Relaxed surfaces of Li2PbTeO6 (Pnn2)

Miller indices refer to the conventional cell with roughly a = 5.0 Å, b = 5.3 Å, c = 8.7 Å. A slab's termination, or an adsorbate's site, needn't be the most stable one. Unless it was free, the lattice is the bulk crystal's, which may come from another functional.

A (101) slab (12 Li, 36 O, 6 Pb and 6 Te atoms), relaxed in r2SCAN+rVV10 with the first 24 atoms held:
60
Lattice="5.2799 0 0 0 10.0342 0 0 0 27.2112" pbc="T T F"
Li 2.64 0.438 11.39
Li 0 5.455 11.39
O 3.441 2.784 11.515
O 4.479 7.802 11.515
O 1.046 4.023 12.201
O 1.594 9.04 12.201
Pb 0 2.044 12.301
Pb 2.64 7.061 12.301
O 4.367 0.177 12.821
O 3.553 5.194 12.821
Te 2.64 3.52 13.138
Te 0 8.537 13.138
O 1.839 1.75 13.339
O 0.801 6.767 13.339
Li 2.64 0.132 14.061
O 4.234 2.975 14.05
Li 0 5.149 14.061
O 3.686 7.992 14.05
O 1.727 4.108 14.738
O 0.913 9.125 14.738
Li 0 3.014 15.696
Li 2.64 8.031 15.696
O 3.441 0.343 15.821
O 4.479 5.36 15.821
O 4.414 0.17 7.277
O 3.506 5.187 7.277
O 1.579 1.329 7.866
O 1.061 6.347 7.866
Pb 5.249 4.469 8.161
Pb 2.671 9.486 8.161
O 4.45 2.581 8.6
O 3.469 7.598 8.6
Te 0.02 0.883 8.862
Te 2.619 5.9 8.862
O 1.804 4.144 9.141
O 0.836 9.161 9.141
Li 2.672 2.504 9.624
Li 5.248 7.521 9.624
O 3.718 0.392 9.837
O 4.202 5.409 9.837
O 0.952 1.484 10.465
O 1.688 6.501 10.465
O 1.08 1.597 16.477
Pb 2.633 4.633 16.541
O 1.56 6.614 16.477
Pb 0.007 9.651 16.541
O 3.619 2.785 17.103
O 4.301 7.803 17.103
Te 2.681 1.135 17.482
Te 5.239 6.152 17.482
O 0.853 4.374 17.781
O 1.787 9.391 17.781
Li 0.178 2.536 18.151
Li 2.462 7.553 18.151
O 4.327 0.551 18.345
O 3.593 5.568 18.345
O 1.818 1.718 19.035
O 0.822 6.735 19.035
Li 0.717 0.194 19.311
Li 1.923 5.211 19.311

A (012) slab (16 Li, 48 O, 8 Pb and 8 Te atoms), relaxed in r2SCAN+rVV10 with the first 30 atoms held:
80
Lattice="4.9495 0 0 0 13.7003 0 0 0 27.663" pbc="T T F"
Li 0 12.211 11.384
O 3.577 6.429 11.524
Te 0 1.738 11.623
O 1.426 10.923 11.684
O 1.102 0.206 12.043
Pb 0 4.854 11.997
Li 0 8.065 12.256
O 3.537 9.41 12.27
O 1.063 2.982 12.62
O 3.523 12.158 12.705
Li 2.475 7.396 13.066
O 3.848 1.613 13.206
Te 2.475 10.623 13.305
O 1.048 6.108 13.366
Pb 2.475 0.039 13.679
O 1.373 9.091 13.725
Li 2.475 3.25 13.938
O 3.887 4.595 13.952
O 1.412 11.867 14.302
O 3.901 7.343 14.387
Li 0 2.58 14.748
O 3.577 10.498 14.888
O 1.426 1.293 15.048
Te 0 5.808 14.987
O 1.102 4.276 15.407
Pb 0 8.924 15.361
Li 0 12.135 15.62
O 3.537 13.479 15.634
O 1.063 7.052 15.984
O 3.523 2.527 16.069
O 1.953 1.647 7.235
O 4.171 9.953 7.308
O 4.13 12.716 7.331
Li 2.673 8.773 7.594
O 2.905 2.148 7.968
O 1.422 6.975 8.343
Te 4.926 11.327 8.289
Pb 4.944 0.876 8.417
Li 0.215 8.399 8.386
Li 0.299 5.454 8.595
O 1.394 10.001 8.554
O 3.512 5.271 8.999
O 1.125 12.651 9.075
O 3.582 8.135 9.328
Li 2.463 3.481 9.827
Te 2.508 6.568 9.848
O 4.008 11.181 9.916
O 1.164 1.938 10.094
O 1.304 5.1 10.328
Pb 2.513 9.702 10.348
Li 2.165 0.03 10.372
O 3.936 0.527 10.554
O 1.481 7.854 10.948
O 3.877 3.246 11.097
Li 2.474 11.482 16.423
O 3.925 5.645 16.63
Te 2.459 0.97 16.665
O 1.131 10.031 16.82
Pb 2.502 4.131 16.96
O 1.327 13.142 17.063
Li 2.195 8.123 17.205
O 3.94 8.592 17.318
O 1.442 2.298 17.694
Li 0.121 6.765 17.868
O 3.961 11.382 17.867
O 3.472 0.765 18.285
Te 4.946 9.779 18.437
O 1.409 5.329 18.487
O 1.155 8.276 18.834
Pb 0.121 12.922 18.826
Li 4.827 2.212 18.916
O 3.664 3.93 19.047
O 1.112 10.958 19.459
Li 2.179 1.596 19.664
Te 2.303 4.736 20.021
O 3.944 9.396 19.981
O 0.617 0.681 20.063
O 1.438 3.32 20.727
Pb 2.011 8.906 20.795
O 2.734 6.211 20.966

A (213) slab (24 Li, 72 O, 12 Pb and 12 Te atoms), relaxed in r2SCAN+rVV10 with the first 47 atoms held:
120
Lattice="11.3386 0 0 2.7567 11.3317 0 0 0 25.0815" pbc="T T F"
O 5.578 7.164 10.665
O 7.748 8.989 10.658
O 3.151 5.06 10.761
Li 7.585 11.238 10.77
Li 13.254 11.238 10.77
O 9.717 1.688 10.916
O 11.921 3.47 10.853
Pb 1.809 1.722 11.009
Pb 7.478 1.722 11.009
O 10.034 10.931 11.032
Te 4.344 3.565 11.157
Te 10.014 3.565 11.157
O 8.075 3.748 11.299
O 12.567 7.495 11.272
Li 1.346 5.376 11.411
Li 7.015 5.376 11.411
O 10.274 5.452 11.368
O 5.401 1.976 11.466
O 3.619 9.62 11.57
O 5.83 11.307 11.619
O 3.12 2.842 12.44
O 5.289 4.667 12.433
O 0.692 0.737 12.536
Li 5.126 6.916 12.546
Li 10.795 6.916 12.546
O 12.219 10.48 12.628
O 10.015 8.697 12.691
O 7.575 6.609 12.807
Pb 7.776 8.731 12.784
Pb 13.446 8.731 12.784
Te 4.643 10.575 12.932
Te 10.312 10.575 12.932
O 10.109 3.173 13.047
O 7.815 1.129 13.143
O 8.373 10.758 13.075
Li 4.556 1.053 13.187
Li 10.226 1.053 13.187
O 5.699 8.986 13.242
O 12.499 5.297 13.346
O 3.371 6.985 13.394
O 2.831 0.345 14.209
O 3.418 9.851 14.215
Li 2.667 2.594 14.321
Li 8.337 2.594 14.321
O 12.329 7.747 14.311
O 9.76 6.158 14.403
O 7.556 4.375 14.466
O 7.496 0.171 6.68
O 5.302 2.355 6.876
Pb 6.839 10.174 7.082
O 3.467 10.335 7.173
Pb 12.437 10.277 7.154
O 2.755 0.847 7.259
O 10.465 1.063 7.301
O 12.34 8.087 7.441
Te 0.975 0.82 7.75
Te 6.411 1.212 7.695
Li 3.488 2.796 7.734
Li 4.193 8.56 7.694
O 3.192 4.702 7.752
O 0.944 2.674 7.963
Li 10.379 2.851 7.96
O 5.679 6.998 7.976
O 8.057 8.457 8.145
O 5.478 0.006 8.747
Li 1.595 4.342 8.674
O 7.517 2.166 8.845
O 5.655 9.438 8.849
Pb 4.21 5.865 9.035
O 12.051 6.053 9.108
O 9.692 4.041 9.23
O 3.09 7.798 9.16
Li 7.442 4.213 9.278
Pb 9.894 6.233 9.41
Te 6.731 7.896 9.36
Te 12.525 7.948 9.354
O 12.686 9.859 9.432
O 0.877 0.359 9.576
O 7.809 6.203 9.629
O 10.576 8.194 9.563
Li 9.279 9.568 9.581
O 3.381 2.505 9.804
O 5.578 4.224 9.848
Li 3.975 9.67 9.782
O 5.098 2.271 14.464
Pb 11.019 4.409 14.543
Pb 5.317 4.502 14.575
Te 2.223 6.29 14.782
Te 7.887 6.285 14.785
Li 10.46 8.06 14.831
O 10.407 10.205 14.829
O 5.937 6.488 14.864
O 8.16 8.203 14.876
O 3.247 4.606 15.018
O 9.963 1.162 15.129
Li 4.906 8.045 15.119
O 0.901 2.666 15.157
Li 8.662 9.668 15.917
O 12.304 5.498 16.024
O 3.141 7.312 16.017
O 7.255 1.819 16.234
O 9.938 3.611 16.224
Te 5.348 1.873 16.264
Li 3.282 9.226 16.265
Pb 5.483 11.254 16.326
Pb 8.591 0.138 16.379
O 5.21 0.03 16.534
Te 11.087 1.987 16.59
Li 7.981 4.024 16.616
O 8.098 5.944 16.575
O 5.205 9.321 16.574
O 3.441 1.928 16.654
Li 2.181 3.64 16.657
O 5.532 3.67 16.743
O 0.692 0.341 16.774
O 10.08 8.782 17.134
Li 11.18 4.732 17.479
O 10.947 9.59 17.63
O 9.732 1.29 17.779
O 12.017 3.048 17.796
